Relaxed surfaces of ThYLa2N4 (P2/m)

Miller indices refer to the conventional cell with roughly a = 6.3 Å, b = 3.7 Å, c = 6.3 Å, beta = 109.5°. A slab's termination, or an adsorbate's site, needn't be the most stable one. Unless it was free, the lattice is the bulk crystal's, which may come from another functional.

A (10-1) slab (6 La, 12 N, 3 Th and 3 Y atoms), relaxed in r2SCAN with the first 8 atoms held:
24
Lattice="3.6516 0 0 0 7.3296 0 0 0 28.6759" pbc="T T F"
N 1.826 1.861 12.975
Th 0 3.592 13.053
N 1.826 5.323 13.13
La 0 7.257 13.053
La 1.826 1.723 15.631
N 0 3.642 15.561
Y 1.826 5.388 15.631
N 0 7.134 15.701
Th 0 0.007 7.974
La 0 3.623 7.983
N 1.826 5.641 8.045
N 1.826 1.704 8.083
N 0 0.065 10.27
N 0 3.523 10.39
Y 1.826 1.795 10.472
La 1.826 5.467 10.513
La 0 3.538 18.207
Th 0 7.18 18.233
N 1.826 5.451 18.335
N 1.826 1.59 18.364
N 0 7.269 20.611
Y 1.826 1.693 20.651
N 0 3.46 20.669
La 1.826 5.324 20.849
